Relaxed structures from a DFT study of an ordered monolayer of the alkyne C20H38 (R-C≡CH → RCC* + ½ H2, R = octadecyl) on bare Cu(100)

They can include metastable forms, forms that only their symmetry keeps from distorting, and reference structures, such as a clean host or a free molecule. Many lattices were held, and may come from another functional. Learned potentials proposed many of the starting structures, and made any amorphous part.

A slab (20 C, 16 Cu and 37 H atoms), relaxed in rev-vdW-DF2 with the first 8 atoms held:
73
Lattice="2.5175 5.035 0 -5.035 0 0 0 0 48" pbc="T T F"
Cu -3.776 1.259 1
Cu -1.259 1.259 1
Cu -1.259 3.776 1
Cu 1.259 3.776 1
Cu -2.518 0 2.78
Cu 0 0 2.78
Cu -2.518 2.518 2.78
Cu 0 2.518 2.78
Cu -1.258 3.769 4.557
Cu -1.259 1.227 4.682
Cu -3.778 1.304 4.659
Cu 1.256 3.784 4.657
Cu -5.015 0.013 6.495
Cu -2.532 0.015 6.492
Cu -2.54 2.512 6.492
Cu 0.013 2.501 6.502
C -1.227 3.919 7.623
C -1.295 2.821 8.284
H -1.872 0.989 9.162
H -4.377 1.176 9.215
C -1.357 1.925 9.452
C 0.022 1.561 10.033
H -1.98 2.405 10.232
H 0.514 2.475 10.418
H 1.903 4.653 10.71
H -0.642 4.704 10.955
C -0.109 0.51 11.134
C -3.813 0.08 11.749
H -0.776 0.886 11.933
H -3.286 0.969 12.151
H -1.994 3.195 12.466
H 0.517 3.223 12.732
C -1.466 4.084 12.867
C -0.153 3.639 13.509
H -2.132 4.498 13.647
H 0.372 4.524 13.919
H -0.88 1.725 14.212
H -3.405 1.731 14.49
C -0.346 2.606 14.621
C 0.96 2.147 15.268
H -1.012 3.025 15.4
H 1.491 3.026 15.684
H -4.811 0.232 15.955
H -2.304 0.23 16.25
C -4.278 1.11 16.372
C -2.977 0.646 17.025
H 0.086 1.526 17.148
H -2.445 1.522 17.446
H -1.202 3.765 17.707
H 1.305 3.757 18.006
C -0.668 4.641 18.127
C 0.631 4.172 18.781
H -3.857 0.023 18.901
H -1.354 0.012 19.205
H -0.119 2.257 19.455
H -2.649 2.239 19.764
C 0.417 3.13 19.879
C -3.323 2.657 20.537
H -0.256 3.547 20.653
H -2.789 3.531 20.959
H -4.079 0.747 21.211
H -1.574 0.726 21.527
C -3.543 1.618 21.636
C -2.252 1.141 22.298
H 0.819 2.037 22.408
H -1.719 2.01 22.732
H -0.496 4.263 22.954
H 2.02 4.224 23.305
C -2.48 0.095 23.39
C 1.331 4.656 24.048
H -3.157 0.512 24.157
H -0.662 0.461 24.533
H 1.142 3.891 24.817

A slab (20 C, 16 Cu and 37 H atoms), relaxed in rev-vdW-DF2 with the first 8 atoms held:
73
Lattice="2.5175 5.035 0 -5.035 0 0 0 0 48" pbc="T T F"
Cu -3.776 1.259 1
Cu -1.259 1.259 1
Cu -1.259 3.776 1
Cu 1.259 3.776 1
Cu -2.518 0 2.78
Cu 0 0 2.78
Cu -2.518 2.518 2.78
Cu 0 2.518 2.78
Cu -3.788 1.256 4.621
Cu -1.256 1.253 4.561
Cu -1.257 3.805 4.674
Cu 1.269 3.755 4.675
Cu -2.514 0.004 6.488
Cu -2.525 2.498 6.481
Cu 0.007 2.559 6.462
Cu -2.486 4.978 6.535
C -1.392 1.233 7.574
C -0.26 1.289 8.198
H -3.43 1.532 9.184
H 0.243 3.704 9.167
C 0.526 1.573 9.416
C 0.159 2.959 9.981
H 0.33 0.784 10.17
H -0.905 2.951 10.283
H -2.942 3.429 10.813
H -1.881 0.46 10.925
C 1.04 3.381 11.153
C 0.63 4.736 11.732
H 1.01 2.613 11.95
H -0.419 4.678 12.083
H 0.052 0.229 12.532
H -1.405 2.284 12.664
C -0.997 0.168 12.883
C -1.411 1.519 13.465
H 1.516 4.439 13.685
H -2.46 1.457 13.816
H 0.528 2.046 14.267
H -0.929 4.1 14.407
C -0.521 1.983 14.618
C -0.935 3.332 15.205
H -0.526 1.216 15.417
H -1.984 3.269 15.556
H 1.003 3.854 16.011
H -2.965 0.875 16.151
C -0.046 3.792 16.36
C -2.978 0.106 16.948
H -0.054 3.025 17.159
H -4.029 0.045 17.292
H -1.043 0.619 17.767
H -2.485 2.682 17.9
C -2.095 0.562 18.109
C -2.506 1.911 18.696
H 0.407 4.828 18.907
H -3.56 1.855 19.033
H -0.574 2.413 19.529
H -2.002 4.485 19.654
C -1.629 2.362 19.863
C -2.038 3.714 20.447
H -1.655 1.593 20.66
H -3.096 3.663 20.771
H -0.114 4.205 21.306
H -4.04 1.248 21.431
C -1.173 4.154 21.627
C -4.102 0.468 22.215
H -1.211 3.381 22.418
H -0.133 0.424 22.513
H -2.198 0.932 23.125
H 1.439 3.043 23.241
C -3.263 0.893 23.421
C -3.684 2.245 23.997
H -3.333 0.114 24.203
H 0.3 2.223 24.331
H -3.064 2.53 24.861

A slab (16 Cu atoms), relaxed in rev-vdW-DF2 with the first 8 atoms held:
16
Lattice="2.5175 5.035 0 -5.035 0 0 0 0 48" pbc="T T F"
Cu -3.776 1.259 1
Cu -1.259 1.259 1
Cu -1.259 3.776 1
Cu 1.259 3.776 1
Cu -2.518 0 2.78
Cu 0 0 2.78
Cu -2.518 2.518 2.78
Cu 0 2.518 2.78
Cu -3.776 1.259 4.645
Cu -1.258 1.259 4.644
Cu -1.259 3.777 4.645
Cu 1.259 3.776 4.644
Cu -5.034 0 6.444
Cu -2.516 0.001 6.445
Cu -2.518 2.518 6.445
Cu -0.001 2.518 6.445
